Relaxed surfaces of Sc5N4 (R-3m)

Miller indices refer to the conventional cell with roughly a = 3.2 Å, c = 39.4 Å. A slab's termination, or an adsorbate's site, needn't be the most stable one. Unless it was free, the lattice is the bulk crystal's, which may come from another functional.

A (0001) slab (4 N and 5 Sc atoms), relaxed in RPBE:
9
Lattice="3.2389 0 0 -1.6194 2.805 0 0 0 25.1176" pbc="T T F"
Sc 0 0 7.445
N 0 1.87 8.55
Sc 1.619 0.935 10.011
N 0 0 11.233
Sc 0 1.87 12.559
N 1.619 0.935 13.885
Sc 0 0 15.107
N 0 1.87 16.568
Sc 1.619 0.935 17.673

A (0001) slab with N added as an adsorbate (13 N and 15 Sc atoms), relaxed in RPBE with the first 18 atoms held:
28
Lattice="0 5.6099 0 -4.8583 2.805 0 0 0 25.1176" pbc="T T F"
Sc 0 0 6.195
Sc -1.619 2.805 6.195
Sc -3.239 5.61 6.195
N -3.239 1.87 7.3
N 0 1.87 7.3
N -1.619 4.675 7.3
Sc -1.619 0.935 8.761
Sc -3.239 3.74 8.761
Sc 0 3.74 8.761
N 0 0 9.983
N -1.619 2.805 9.983
N -3.239 5.61 9.983
Sc -3.239 1.87 11.309
Sc 0 1.87 11.309
Sc -1.619 4.675 11.309
N -1.619 0.935 12.635
N -3.239 3.74 12.635
N 0 3.74 12.635
Sc 0 0 13.814
Sc -1.619 2.805 13.889
Sc -3.239 5.61 13.889
N -3.236 1.868 15.292
N 0 1.874 15.292
N -1.622 4.674 15.292
Sc -1.483 0.857 16.452
Sc -3.375 3.661 16.453
Sc -4.858 6.702 16.452
N -0.001 5.609 17.535
